Relaxed point defects in Ba3Sr6Mg6Cu6P8As4 (C2/m)

Each is one defect in a periodic cell, named by the atoms that it adds and removes. Nearby atoms may have rearranged, and its site needn't be the most stable one. Unless it was free, the lattice is the bulk crystal's, which may come from another functional.

Ba in place of one Cu atom (As12Ba10Cu17Mg18P24Sr18, charge +1), loosely relaxed in r2SCAN:
99
Lattice="-11.0586 -6.3884 -0.0041 -11.0586 6.3884 -0.0041 -0.0059 0 -16.1993" pbc="T T T"
Mg -9.82 -4.291 -15.283
Mg -13.502 -2.088 -15.282
Mg -6.13 -2.089 -15.257
Mg -17.247 0.007 -15.262
Mg -9.877 0.001 -15.302
Mg -2.495 0.011 -15.288
Mg -13.506 2.099 -15.261
Mg -6.123 2.102 -15.294
Mg -9.825 4.313 -15.295
As -12.307 -4.234 -14.457
As -15.989 -2.146 -14.456
As -8.625 -2.144 -14.458
P -19.648 0.007 -14.501
P -12.27 0.002 -14.5
P -4.89 0.009 -14.5
As -8.625 2.167 -14.507
As -12.307 4.248 -14.458
As -15.996 2.157 -14.406
Sr -3.679 -2.057 -12.458
Ba -7.382 0.083 -12.473
Sr -11.001 2.109 -12.483
Sr -7.407 4.231 -12.47
Sr -7.436 -4.281 -12.443
Sr -11.066 -2.111 -12.444
Ba -22.089 -0.01 -12.416
Ba -14.707 -0.026 -12.416
Sr -3.695 2.109 -12.434
P -6.281 -1.933 -10.403
P -17.376 -0.255 -10.362
P -13.168 2.124 -10.362
Cu -12.291 -4.242 -10.276
P -9.817 -4.221 -10.257
Cu -15.992 -2.223 -10.3
P -13.468 -2.203 -10.297
Cu -8.669 -2.116 -10.298
Cu -19.679 -0.073 -10.264
Cu -12.174 -0.047 -10.29
P -9.849 -0.025 -10.255
Cu -4.888 0.042 -10.27
P -2.492 -0.009 -10.253
Cu -8.611 2.161 -10.262
Cu -12.24 4.242 -10.274
P -6.107 2.148 -10.244
P -9.801 4.214 -10.248
Ba -15.94 2.148 -9.493
Sr -11.045 -2.129 -8.123
Ba -7.378 0.008 -8.106
Sr -11.017 2.124 -8.117
Sr -3.7 2.131 -8.128
Sr -7.378 4.219 -8.119
Ba -11.047 6.37 -8.105
Sr -7.699 -4.266 -7.965
Sr -3.51 -1.834 -7.914
Ba -14.541 -0.349 -7.949
P -15.993 2.151 -6.172
Cu -6.122 -2.196 -6.006
Cu -17.25 0.004 -6.038
Cu -13.502 2.165 -6.018
P -12.309 -4.223 -5.944
Cu -9.895 -4.202 -5.882
P -16.019 -2.198 -5.92
P -8.651 -2.163 -5.925
P -19.631 -0.014 -5.918
P -12.217 0.004 -5.907
Cu -9.863 0.009 -5.942
P -4.883 0.028 -5.923
Cu -2.487 0.108 -5.886
P -8.628 2.173 -5.948
Cu -6.143 2.16 -5.926
P -12.296 4.213 -5.913
Cu -9.811 4.216 -5.925
Cu -13.467 -2.235 -5.85
Sr -18.424 -2.107 -3.796
Sr -11.044 -2.084 -3.758
Sr -3.674 -2.097 -3.781
Ba -14.796 0.032 -3.828
Ba -7.398 0.003 -3.816
Ba -0.025 0 -3.793
Sr -18.428 2.109 -3.792
Sr -11.052 2.113 -3.792
Sr -3.703 2.123 -3.751
As -9.811 -4.229 -1.791
As -6.123 -2.156 -1.785
As -13.509 -2.134 -1.797
P -9.86 0.004 -1.751
As -13.513 2.161 -1.783
As -6.131 2.157 -1.787
As -9.817 4.245 -1.792
P -17.229 0.016 -1.742
P -2.489 0.007 -1.75
Mg -12.308 -4.285 -0.965
Mg -15.998 -2.08 -0.96
Mg -8.615 -2.085 -0.958
Mg -19.624 0.006 -0.955
Mg -12.258 0.013 -0.956
Mg -4.884 0.002 -0.952
Mg -8.623 2.099 -0.978
Mg -12.309 4.302 -0.959
Mg -15.994 2.096 -0.939

Sr in place of one P atom (As12Ba9Cu18Mg18P23Sr19, charge +1, atomic moments summing to 0.7 μB), relaxed in r2SCAN:
99
Lattice="-11.0586 -6.3884 -0.0041 -11.0586 6.3884 -0.0041 -0.0059 0 -16.1993" pbc="T T T"
Mg -9.825 -4.298 -15.294
Mg -13.507 -2.102 -15.302
Mg -6.142 -2.09 -15.294
Mg -17.253 -0.004 -15.276
Mg -9.877 0 -15.308
Mg -2.501 0 -15.305
Mg -13.509 2.099 -15.296
Mg -6.142 2.086 -15.295
Mg -9.823 4.296 -15.292
As -12.309 -4.236 -14.464
As -16.002 -2.159 -14.465
As -8.641 -2.135 -14.466
P -19.649 -0.001 -14.489
P -12.258 -0.002 -14.514
P -4.908 -0.003 -14.506
As -8.64 2.132 -14.466
As -12.309 4.235 -14.464
As -16.008 2.151 -14.449
Ba -14.58 -0.005 -12.554
Sr -7.464 -4.173 -12.532
Sr -3.689 -2.063 -12.518
Sr -3.697 2.066 -12.521
Sr -7.452 4.171 -12.531
Sr -11.076 -2.112 -12.438
Ba -7.37 0 -12.402
Ba -0.013 -0.001 -12.431
Sr -11.075 2.114 -12.442
Cu -12.359 -4.225 -10.26
P -9.86 -4.221 -10.256
Cu -15.69 -2.588 -10.284
Cu -8.671 -2.175 -10.258
P -6.147 -2.149 -10.25
Cu -19.897 -0.001 -10.273
Cu -12.234 0.007 -10.251
P -9.881 0 -10.254
P -2.513 -0.001 -10.262
P -13.457 2.151 -10.252
Cu -8.673 2.177 -10.259
Cu -15.685 2.586 -10.281
Cu -12.354 4.228 -10.26
P -9.861 4.22 -10.254
P -13.459 -2.145 -10.247
Cu -4.867 0 -10.246
P -6.154 2.146 -10.25
Sr -16.915 0 -10.071
Sr -11.068 -2.131 -8.067
Ba -7.392 0 -8.079
Ba -0.039 0.001 -8.062
Sr -11.064 2.134 -8.066
Sr -7.462 -4.124 -7.957
Sr -3.676 -2.094 -8.001
Sr -3.68 2.103 -8.001
Sr -7.459 4.12 -7.957
Ba -14.548 -0.001 -7.906
Cu -17.253 -0.009 -6.132
P -19.636 -0.001 -5.964
P -12.32 -4.219 -5.924
Cu -9.859 -4.216 -5.911
P -16.008 -2.19 -5.927
Cu -13.508 -2.202 -5.887
P -8.661 -2.153 -5.925
Cu -6.105 -2.139 -5.91
P -12.222 0.004 -5.878
Cu -9.877 -0.001 -5.926
P -4.886 0.001 -5.917
Cu -2.509 0.001 -5.917
Cu -6.106 2.138 -5.908
P -16.011 2.187 -5.943
Cu -13.504 2.201 -5.889
P -8.66 2.154 -5.921
P -12.321 4.222 -5.924
Cu -9.857 4.217 -5.908
Sr -18.415 -2.095 -3.814
Sr -11.057 -2.108 -3.776
Sr -3.681 -2.11 -3.77
Ba -14.806 -0.001 -3.82
Ba -7.409 -0.002 -3.802
Ba -0.027 0 -3.806
Sr -18.416 2.088 -3.816
Sr -11.056 2.107 -3.775
Sr -3.682 2.105 -3.767
As -9.812 -4.24 -1.786
As -13.508 -2.15 -1.788
As -6.135 -2.158 -1.783
As -13.511 2.149 -1.784
As -6.136 2.151 -1.785
As -9.813 4.238 -1.784
P -17.235 -0.002 -1.738
P -9.864 0 -1.742
P -2.487 -0.001 -1.74
Mg -12.305 -4.295 -0.974
Mg -16 -2.091 -0.969
Mg -8.624 -2.094 -0.975
Mg -19.625 -0.001 -0.96
Mg -12.264 -0.001 -0.973
Mg -4.888 -0.003 -0.964
Mg -16.002 2.084 -0.964
Mg -8.623 2.091 -0.974
Mg -12.306 4.294 -0.973

Sr in place of one P atom (As12Ba9Cu18Mg18P23Sr19, charge +3), relaxed in r2SCAN:
99
Lattice="-11.0586 -6.3884 -0.0041 -11.0586 6.3884 -0.0041 -0.0059 0 -16.1993" pbc="T T T"
Mg -14.861 -0.005 -16.031
Mg -9.873 -4.426 -15.329
Mg -2.569 0 -15.261
Mg -9.879 4.423 -15.332
Mg -13.393 -2.269 -15.182
Mg -6.171 -2.084 -15.248
Mg -9.886 0.001 -15.249
Mg -6.168 2.079 -15.249
Mg -13.405 2.267 -15.183
Sr -17.94 -0.017 -14.982
As -15.934 -2.133 -14.471
P -12.372 0.001 -14.532
P -4.949 -0.003 -14.451
As -15.948 2.118 -14.47
As -12.273 -4.347 -14.396
As -8.656 -2.252 -14.416
As -8.654 2.257 -14.418
As -12.278 4.342 -14.399
Sr -11.095 -2.144 -12.352
Sr -3.694 -2.081 -12.361
Ba -7.399 -0.002 -12.373
Sr -11.103 2.138 -12.357
Sr -3.688 2.076 -12.362
Ba -22.09 -0.004 -12.286
Ba -14.723 -0.005 -12.295
Sr -7.369 -4.068 -12.129
Sr -7.372 4.062 -12.117
Cu -19.62 0.002 -10.251
P -17.276 -0.006 -10.311
P -9.917 -0.004 -10.25
Cu -12.329 -4.232 -10.226
P -9.821 -4.205 -10.213
Cu -15.962 -2.209 -10.218
P -13.508 -2.187 -10.231
Cu -8.686 -2.108 -10.193
P -6.114 -2.138 -10.209
Cu -12.274 -0.006 -10.219
Cu -4.884 -0.003 -10.217
P -2.506 -0.006 -10.248
Cu -8.721 2.102 -10.193
P -6.105 2.126 -10.209
Cu -15.965 2.199 -10.219
P -13.51 2.177 -10.233
Cu -12.333 4.223 -10.225
P -9.827 4.197 -10.209
Sr -7.414 -4.246 -8.062
Sr -11.118 -2.133 -8.073
Sr -3.716 -2.122 -8.071
Ba -14.795 -0.003 -8.09
Ba -7.413 0.001 -8.072
Ba -0.035 -0.002 -8.07
Sr -11.124 2.129 -8.069
Sr -3.713 2.119 -8.07
Sr -7.418 4.242 -8.063
P -16.059 -2.173 -5.951
P -8.699 -2.169 -5.963
Cu -17.307 -0.002 -5.957
Cu -9.94 -0.001 -5.963
Cu -2.573 -0.001 -5.95
P -16.058 2.177 -5.953
P -8.7 2.172 -5.963
P -12.385 -4.2 -5.944
Cu -9.885 -4.216 -5.942
Cu -13.573 -2.166 -5.944
Cu -6.174 -2.157 -5.947
P -19.673 0.002 -5.933
P -12.313 0.001 -5.935
P -4.93 0.001 -5.937
Cu -13.574 2.165 -5.944
Cu -6.173 2.158 -5.947
P -12.387 4.204 -5.943
Cu -9.886 4.215 -5.941
Sr -7.42 -4.239 -3.872
Ba -7.471 0 -3.861
Ba -0.133 -0.001 -3.879
Sr -7.42 4.237 -3.871
Sr -11.121 -2.089 -3.84
Sr -3.753 -2.109 -3.815
Ba -14.836 0 -3.845
Sr -11.123 2.087 -3.839
Sr -3.752 2.107 -3.817
As -9.91 -4.198 -1.835
As -6.226 -2.092 -1.789
As -6.224 2.088 -1.79
As -9.911 4.197 -1.837
As -13.606 -2.082 -1.658
P -17.261 -0.006 -1.696
P -9.854 0.001 -1.718
P -2.555 0 -1.731
As -13.613 2.081 -1.658
Mg -19.801 -0.001 -1.322
Mg -12.377 -4.322 -0.957
Mg -16.146 -2.236 -1.007
Mg -12.168 0.002 -0.967
Mg -16.157 2.227 -1.005
Mg -12.381 4.319 -0.959
Mg -8.679 -2.107 -0.937
Mg -4.936 -0.002 -0.933
Mg -8.677 2.108 -0.938

Sr in place of one P atom (As12Ba9Cu18Mg18P23Sr19, charge -1), relaxed in r2SCAN:
99
Lattice="-11.0586 -6.3884 -0.0041 -11.0586 6.3884 -0.0041 -0.0059 0 -16.1993" pbc="T T T"
Mg -9.824 -4.298 -15.298
Mg -13.511 -2.094 -15.301
Mg -6.144 -2.091 -15.298
Mg -17.252 -0.006 -15.28
Mg -9.879 0 -15.308
Mg -2.501 0.003 -15.299
Mg -13.511 2.095 -15.297
Mg -6.144 2.086 -15.298
Mg -9.822 4.295 -15.296
As -12.309 -4.231 -14.475
As -16.002 -2.163 -14.494
As -8.639 -2.138 -14.474
P -19.653 -0.002 -14.517
P -12.262 0.001 -14.521
P -4.912 -0.003 -14.515
As -8.637 2.134 -14.472
As -16.007 2.154 -14.481
As -12.307 4.236 -14.475
Sr -7.444 -4.196 -12.512
Sr -3.699 -2.066 -12.517
Ba -14.63 -0.002 -12.525
Sr -3.708 2.079 -12.514
Sr -7.434 4.204 -12.506
Sr -11.087 -2.101 -12.437
Ba -7.38 0.001 -12.39
Ba -0.014 0.006 -12.425
Sr -11.088 2.112 -12.443
Cu -12.362 -4.207 -10.268
P -9.871 -4.215 -10.28
Cu -15.722 -2.56 -10.322
Cu -8.683 -2.17 -10.254
P -13.483 -2.136 -10.259
P -6.153 -2.146 -10.26
Cu -12.251 0.016 -10.25
P -9.899 0.004 -10.27
P -2.523 0.002 -10.281
P -6.157 2.146 -10.27
P -13.475 2.151 -10.264
Cu -8.691 2.174 -10.253
Cu -15.698 2.587 -10.312
Cu -12.355 4.22 -10.267
P -9.872 4.222 -10.279
Cu -19.889 0.005 -10.24
Cu -4.883 -0.001 -10.242
Sr -16.907 0.029 -9.985
Sr -11.071 -2.124 -8.074
Ba -7.397 0.002 -8.081
Ba -0.032 0.007 -8.077
Sr -11.063 2.129 -8.072
Sr -7.462 -4.141 -7.969
Sr -3.681 -2.094 -8.018
Sr -3.685 2.106 -8.027
Sr -7.465 4.14 -7.985
Ba -14.526 0.007 -7.919
Cu -17.228 -0.018 -6.243
P -12.317 -4.226 -5.914
Cu -9.856 -4.223 -5.921
P -15.994 -2.199 -5.92
Cu -13.505 -2.206 -5.909
P -8.656 -2.159 -5.913
Cu -6.094 -2.141 -5.933
P -19.633 -0.004 -5.934
P -12.213 0.001 -5.861
Cu -9.872 -0.004 -5.931
P -4.879 0 -5.916
Cu -2.496 0.001 -5.947
Cu -6.096 2.141 -5.936
P -15.994 2.196 -5.92
Cu -13.494 2.203 -5.906
P -8.653 2.159 -5.911
P -12.314 4.227 -5.918
Cu -9.85 4.225 -5.92
Sr -18.397 -2.087 -3.849
Sr -11.055 -2.115 -3.793
Sr -3.674 -2.109 -3.786
Ba -14.803 -0.002 -3.845
Ba -7.398 -0.004 -3.82
Ba -0.023 -0.002 -3.811
Sr -18.398 2.073 -3.85
Sr -11.051 2.108 -3.792
Sr -3.674 2.101 -3.786
As -9.808 -4.239 -1.791
As -6.133 -2.159 -1.789
As -13.503 -2.15 -1.796
As -13.506 2.146 -1.79
As -6.135 2.147 -1.79
As -9.809 4.235 -1.789
P -17.23 -0.005 -1.748
P -9.859 -0.001 -1.746
P -2.485 -0.002 -1.738
Mg -12.304 -4.293 -0.976
Mg -15.995 -2.096 -0.978
Mg -8.621 -2.094 -0.98
Mg -19.62 -0.002 -0.97
Mg -12.26 -0.002 -0.976
Mg -4.886 -0.004 -0.966
Mg -15.998 2.084 -0.975
Mg -8.62 2.089 -0.978
Mg -12.304 4.291 -0.975

Sr in place of one P atom (As12Ba9Cu18Mg18P23Sr19, charge +2, atomic moments summing to 0.3 μB), relaxed in r2SCAN:
99
Lattice="-11.0586 -6.3884 -0.0041 -11.0586 6.3884 -0.0041 -0.0059 0 -16.1993" pbc="T T T"
Mg -14.885 -0.005 -16.016
Mg -9.857 -4.496 -15.367
Mg -9.863 4.496 -15.365
Mg -2.561 0 -15.256
Mg -13.396 -2.27 -15.183
Mg -6.177 -2.089 -15.241
Mg -9.881 0.002 -15.249
Mg -6.174 2.083 -15.241
Mg -13.406 2.267 -15.184
Sr -17.975 -0.013 -14.946
As -15.931 -2.135 -14.467
P -12.37 0 -14.527
P -4.948 -0.004 -14.451
As -15.942 2.12 -14.464
As -12.262 -4.344 -14.406
As -8.663 -2.276 -14.426
As -8.66 2.28 -14.427
As -12.268 4.338 -14.408
Sr -11.09 -2.154 -12.354
Sr -3.687 -2.081 -12.356
Ba -7.398 -0.001 -12.375
Sr -11.095 2.147 -12.357
Sr -3.684 2.074 -12.358
Ba -22.025 -0.004 -12.319
Ba -14.732 -0.005 -12.284
Sr -7.382 -4.132 -12.124
Sr -7.384 4.122 -12.113
Cu -19.602 0 -10.255
P -9.913 -0.006 -10.254
Cu -12.324 -4.238 -10.228
P -9.827 -4.196 -10.185
Cu -15.966 -2.202 -10.202
P -13.503 -2.191 -10.233
Cu -8.683 -2.115 -10.195
P -6.11 -2.143 -10.209
P -17.234 -0.007 -10.198
Cu -12.27 -0.007 -10.226
Cu -4.884 -0.004 -10.221
P -2.501 -0.006 -10.247
Cu -8.704 2.104 -10.194
P -6.108 2.129 -10.207
Cu -15.965 2.193 -10.203
P -13.504 2.178 -10.234
Cu -12.327 4.229 -10.228
P -9.832 4.185 -10.182
Sr -7.415 -4.261 -8.07
Sr -11.115 -2.136 -8.076
Sr -3.717 -2.121 -8.076
Ba -14.772 -0.003 -8.076
Ba -7.41 -0.001 -8.08
Ba -0.026 -0.002 -8.08
Sr -11.118 2.131 -8.074
Sr -3.716 2.117 -8.076
Sr -7.418 4.256 -8.07
P -12.39 -4.203 -5.955
P -8.698 -2.168 -5.967
Cu -17.305 -0.001 -5.957
Cu -9.936 0 -5.967
Cu -2.572 0 -5.955
P -8.698 2.17 -5.967
P -12.39 4.207 -5.953
Cu -9.885 -4.215 -5.944
P -16.058 -2.175 -5.943
Cu -13.574 -2.169 -5.943
Cu -6.18 -2.161 -5.946
P -19.673 0.002 -5.936
P -12.31 0.002 -5.93
P -4.933 0.002 -5.935
P -16.056 2.18 -5.944
Cu -13.574 2.169 -5.942
Cu -6.18 2.162 -5.947
Cu -9.885 4.215 -5.944
Sr -7.43 -4.249 -3.868
Sr -11.124 -2.084 -3.851
Ba -7.475 0.001 -3.857
Ba -0.132 0.001 -3.885
Sr -7.429 4.248 -3.866
Sr -3.753 -2.106 -3.816
Ba -14.845 0.001 -3.843
Sr -11.125 2.085 -3.848
Sr -3.754 2.106 -3.817
As -9.925 -4.187 -1.894
As -9.924 4.191 -1.891
As -6.229 -2.094 -1.785
As -6.228 2.09 -1.786
As -13.615 -2.079 -1.659
P -17.271 -0.006 -1.704
P -9.86 0.002 -1.716
P -2.556 0 -1.729
As -13.621 2.081 -1.66
Mg -19.821 0.004 -1.276
Mg -12.369 -4.315 -0.966
Mg -16.161 -2.226 -1.002
Mg -12.176 0.002 -0.962
Mg -16.171 2.216 -0.999
Mg -12.371 4.313 -0.967
Mg -8.695 -2.122 -0.942
Mg -4.937 -0.003 -0.927
Mg -8.693 2.125 -0.941

Sr in place of one As atom (As11Ba9Cu18Mg18P24Sr19, charge +1), loosely relaxed in r2SCAN:
99
Lattice="-11.0586 -6.3884 -0.0041 -11.0586 6.3884 -0.0041 -0.0059 0 -16.1993" pbc="T T T"
Mg -18.387 -2.023 -16.01
Mg -9.838 -0.04 -15.256
Mg -13.686 2.157 -15.35
Mg -9.822 -4.276 -15.237
Mg -5.861 -2.252 -15.193
Mg -13.461 -2.031 -15.232
Mg -2.466 0.059 -15.236
Mg -6.006 1.96 -15.167
Mg -10.056 4.261 -15.193
Sr -16.983 0.682 -14.931
As -16.029 -2.135 -14.455
P -19.705 -0.112 -14.537
P -12.269 0.095 -14.494
As -8.561 2.217 -14.475
As -12.289 -4.183 -14.416
As -8.48 -2.221 -14.432
P -4.827 -0.062 -14.42
As -12.447 4.227 -14.409
Sr -14.74 -4.247 -12.353
Sr -11.087 -2.065 -12.376
Sr -11.088 2.141 -12.375
Ba -11.063 -6.362 -12.348
Sr -18.456 -2.107 -12.306
Sr -3.711 -2.097 -12.292
Ba -14.644 0.024 -12.319
Ba -7.32 -0.003 -12.349
Sr -7.506 -4.141 -12.121
Cu -16.003 2.197 -10.369
P -17.252 0.022 -10.271
P -9.868 0.047 -10.252
Cu -12.309 -4.18 -10.231
P -9.843 -4.163 -10.192
Cu -15.993 -2.126 -10.245
P -13.488 -2.127 -10.234
Cu -8.669 -2.075 -10.184
Cu -19.636 0.002 -10.205
Cu -12.23 0.047 -10.212
Cu -4.874 0.044 -10.203
P -2.5 0.038 -10.224
P -13.464 2.2 -10.224
Cu -8.613 2.192 -10.248
P -6.107 2.206 -10.243
P -9.806 4.244 -10.233
Cu -12.287 4.253 -10.232
P -6.123 -2.107 -10.141
Ba -11.062 -6.343 -8.08
Sr -14.736 -4.21 -8.089
Sr -7.346 -4.206 -8.079
Sr -18.425 -2.097 -8.082
Sr -11.073 -2.085 -8.071
Sr -3.69 -2.112 -8.091
Ba -14.759 0.066 -8.109
Ba -7.368 0.063 -8.068
Sr -11.049 2.176 -8.085
Cu -17.242 0.044 -5.956
P -12.228 0.048 -5.96
Cu -9.857 0.037 -5.952
P -12.293 4.262 -5.952
P -12.309 -4.168 -5.932
Cu -9.807 -4.18 -5.939
P -15.994 -2.132 -5.941
Cu -13.499 -2.128 -5.948
P -8.62 -2.122 -5.938
Cu -6.113 -2.111 -5.937
P -19.612 0.049 -5.939
P -4.858 0.062 -5.924
Cu -2.487 0.055 -5.949
P -15.992 2.224 -5.938
Cu -13.477 2.211 -5.943
P -8.611 2.229 -5.927
Cu -6.107 2.21 -5.934
Cu -9.806 4.271 -5.943
Ba -14.736 0.025 -3.877
Ba -11.07 -6.351 -3.82
Sr -14.709 -4.225 -3.801
Sr -7.355 -4.221 -3.84
Sr -18.401 -2.059 -3.832
Sr -11.029 -2.063 -3.826
Sr -3.643 -2.047 -3.849
Ba -7.369 0.048 -3.82
Sr -10.995 2.142 -3.848
As -13.395 2.218 -1.909
As -9.825 -4.14 -1.784
As -13.415 -2.088 -1.775
As -6.072 -2.104 -1.772
P -17.236 0.012 -1.728
P -9.832 -0.031 -1.72
P -2.467 0.064 -1.713
As -9.728 4.275 -1.674
As -6.135 2.267 -1.65
Mg -15.852 2.155 -1.255
Mg -15.802 -1.993 -0.985
Mg -19.682 0.179 -1.01
Mg -8.663 2.001 -0.97
Mg -12.325 4.353 -0.956
Mg -12.289 -4.244 -0.929
Mg -8.523 -2.082 -0.913
Mg -4.846 0.015 -0.909
Mg -12.222 0.085 -0.938

Sr in place of one As atom (As11Ba9Cu18Mg18P24Sr19, charge +3), loosely relaxed in r2SCAN:
99
Lattice="-11.0586 -6.3884 -0.0041 -11.0586 6.3884 -0.0041 -0.0059 0 -16.1993" pbc="T T T"
Mg -18.4 -2.047 -16.038
Mg -13.466 -2.049 -15.254
Mg -9.85 -0.026 -15.255
Mg -13.617 2.176 -15.3
Mg -9.821 -4.275 -15.25
Mg -5.929 -2.159 -15.248
Mg -2.465 0.067 -15.243
Mg -6.016 1.957 -15.165
Mg -10.052 4.262 -15.197
Sr -16.985 0.656 -14.994
As -16.042 -2.127 -14.46
P -19.692 -0.115 -14.549
P -12.293 0.075 -14.477
As -8.57 2.217 -14.478
As -12.287 -4.182 -14.408
As -8.484 -2.212 -14.414
P -4.826 -0.055 -14.41
As -12.431 4.253 -14.387
Sr -14.732 -4.256 -12.359
Sr -11.063 -2.076 -12.369
Sr -11.081 2.149 -12.364
Ba -11.048 -6.355 -12.341
Sr -18.452 -2.112 -12.317
Sr -3.672 -2.039 -12.271
Ba -7.33 0.02 -12.344
Ba -14.611 -0.013 -12.247
Sr -7.54 -4.153 -12.094
Cu -15.979 -2.14 -10.251
P -17.234 0.047 -10.324
Cu -15.978 2.207 -10.27
Cu -12.301 -4.185 -10.226
P -9.835 -4.163 -10.196
P -13.476 -2.139 -10.24
Cu -8.672 -2.071 -10.189
P -6.103 -2.131 -10.217
Cu -19.616 -0.025 -10.205
Cu -12.216 0.043 -10.205
P -9.864 0.048 -10.249
P -2.49 0.045 -10.223
Cu -4.861 0.058 -10.203
P -13.479 2.216 -10.232
Cu -8.613 2.193 -10.239
P -6.102 2.208 -10.238
P -9.797 4.244 -10.229
Cu -12.284 4.261 -10.219
Ba -11.053 -6.35 -8.073
Sr -14.734 -4.212 -8.08
Sr -7.371 -4.208 -8.057
Sr -18.418 -2.106 -8.081
Sr -11.067 -2.085 -8.062
Sr -3.673 -2.087 -8.062
Ba -14.745 0.045 -8.081
Ba -7.36 0.05 -8.075
Sr -11.045 2.174 -8.077
P -15.997 -2.135 -5.95
Cu -17.245 0.041 -5.956
P -12.229 0.048 -5.957
Cu -9.857 0.038 -5.953
P -12.31 -4.172 -5.94
Cu -9.821 -4.179 -5.943
Cu -13.497 -2.133 -5.947
P -8.621 -2.123 -5.946
Cu -6.116 -2.114 -5.939
P -19.611 0.04 -5.948
P -4.861 0.057 -5.93
Cu -2.482 0.065 -5.949
P -15.996 2.221 -5.938
Cu -13.483 2.21 -5.945
P -8.614 2.219 -5.935
Cu -6.109 2.205 -5.938
P -12.297 4.257 -5.945
Cu -9.802 4.265 -5.943
Sr -7.379 -4.22 -3.862
Sr -3.638 -2.033 -3.86
Ba -14.734 0.021 -3.884
Ba -11.069 -6.349 -3.827
Sr -14.712 -4.227 -3.811
Sr -18.408 -2.069 -3.843
Sr -11.029 -2.066 -3.832
Ba -7.375 0.052 -3.829
Sr -11.01 2.143 -3.844
As -9.824 -4.141 -1.789
As -13.419 -2.096 -1.789
As -6.09 -2.088 -1.767
As -13.418 2.203 -1.833
P -17.237 -0.002 -1.702
P -9.842 -0.033 -1.721
P -2.465 0.064 -1.72
As -9.736 4.269 -1.68
As -6.148 2.265 -1.648
Mg -15.881 2.185 -1.3
Mg -15.799 -2.023 -0.996
Mg -19.704 0.171 -1.02
Mg -8.676 1.994 -0.975
Mg -12.288 -4.248 -0.938
Mg -8.552 -2.078 -0.922
Mg -4.836 0.038 -0.919
Mg -12.226 0.058 -0.935
Mg -12.325 4.365 -0.947

Sr in place of one As atom (As11Ba9Cu18Mg18P24Sr19, charge +2, atomic moments summing to 0.3 μB), loosely relaxed in r2SCAN:
99
Lattice="-11.0586 -6.3884 -0.0041 -11.0586 6.3884 -0.0041 -0.0059 0 -16.1993" pbc="T T T"
Mg -18.391 -2.029 -16.025
Mg -9.849 -0.035 -15.256
Mg -13.677 2.174 -15.346
Mg -9.817 -4.273 -15.243
Mg -5.88 -2.218 -15.249
Mg -13.463 -2.038 -15.247
Mg -2.467 0.06 -15.239
Mg -6.013 1.954 -15.166
Mg -10.057 4.261 -15.196
Sr -16.981 0.681 -14.953
As -16.04 -2.132 -14.458
P -19.698 -0.118 -14.546
P -12.291 0.089 -14.49
As -8.568 2.217 -14.476
As -12.289 -4.182 -14.409
As -8.471 -2.216 -14.425
P -4.83 -0.066 -14.415
As -12.443 4.235 -14.399
Sr -14.736 -4.259 -12.353
Sr -11.07 -2.072 -12.37
Sr -11.089 2.145 -12.37
Ba -11.057 -6.363 -12.343
Sr -18.451 -2.106 -12.308
Sr -3.712 -2.093 -12.284
Ba -14.642 0.023 -12.274
Ba -7.327 0.009 -12.346
Sr -7.497 -4.149 -12.092
P -17.247 0.021 -10.257
P -9.867 0.046 -10.252
Cu -15.989 2.2 -10.279
Cu -12.304 -4.184 -10.228
P -9.837 -4.166 -10.195
Cu -15.981 -2.136 -10.24
P -13.483 -2.135 -10.236
Cu -8.67 -2.076 -10.183
P -6.117 -2.115 -10.161
Cu -19.626 -0.014 -10.201
Cu -12.224 0.041 -10.208
Cu -4.867 0.047 -10.201
P -2.496 0.036 -10.227
P -13.469 2.208 -10.221
Cu -8.613 2.191 -10.244
P -6.103 2.204 -10.243
P -9.802 4.241 -10.234
Cu -12.289 4.257 -10.226
Ba -11.057 -6.349 -8.08
Sr -14.735 -4.213 -8.085
Sr -7.361 -4.209 -8.064
Sr -18.421 -2.103 -8.081
Sr -11.07 -2.088 -8.068
Sr -3.681 -2.097 -8.074
Ba -14.749 0.052 -8.089
Ba -7.367 0.059 -8.071
Sr -11.047 2.176 -8.082
Cu -17.244 0.043 -5.955
P -12.229 0.047 -5.961
Cu -9.858 0.039 -5.955
Cu -2.486 0.058 -5.951
P -12.295 4.261 -5.954
P -12.31 -4.171 -5.938
Cu -9.815 -4.18 -5.94
P -15.996 -2.135 -5.945
Cu -13.498 -2.131 -5.948
P -8.622 -2.123 -5.943
Cu -6.116 -2.11 -5.938
P -19.613 0.045 -5.94
P -4.86 0.061 -5.931
P -15.995 2.223 -5.94
Cu -13.48 2.211 -5.945
P -8.613 2.227 -5.936
Cu -6.109 2.208 -5.937
Cu -9.804 4.271 -5.944
Sr -7.363 -4.219 -3.851
Sr -3.641 -2.042 -3.857
Ba -14.736 0.026 -3.881
Sr -10.997 2.145 -3.854
Ba -11.072 -6.351 -3.824
Sr -14.71 -4.227 -3.81
Sr -18.403 -2.061 -3.838
Sr -11.028 -2.063 -3.832
Ba -7.374 0.058 -3.83
As -13.395 2.216 -1.903
As -9.822 -4.137 -1.787
As -13.415 -2.089 -1.786
As -6.079 -2.09 -1.8
P -17.234 0.005 -1.706
P -9.835 -0.032 -1.722
P -2.465 0.066 -1.717
As -9.729 4.274 -1.678
As -6.143 2.27 -1.647
Mg -15.853 2.18 -1.25
Mg -15.799 -2.005 -0.99
Mg -19.69 0.178 -1.016
Mg -8.671 1.999 -0.972
Mg -12.325 4.356 -0.956
Mg -12.288 -4.245 -0.934
Mg -8.528 -2.077 -0.923
Mg -4.843 0.026 -0.92
Mg -12.225 0.082 -0.944
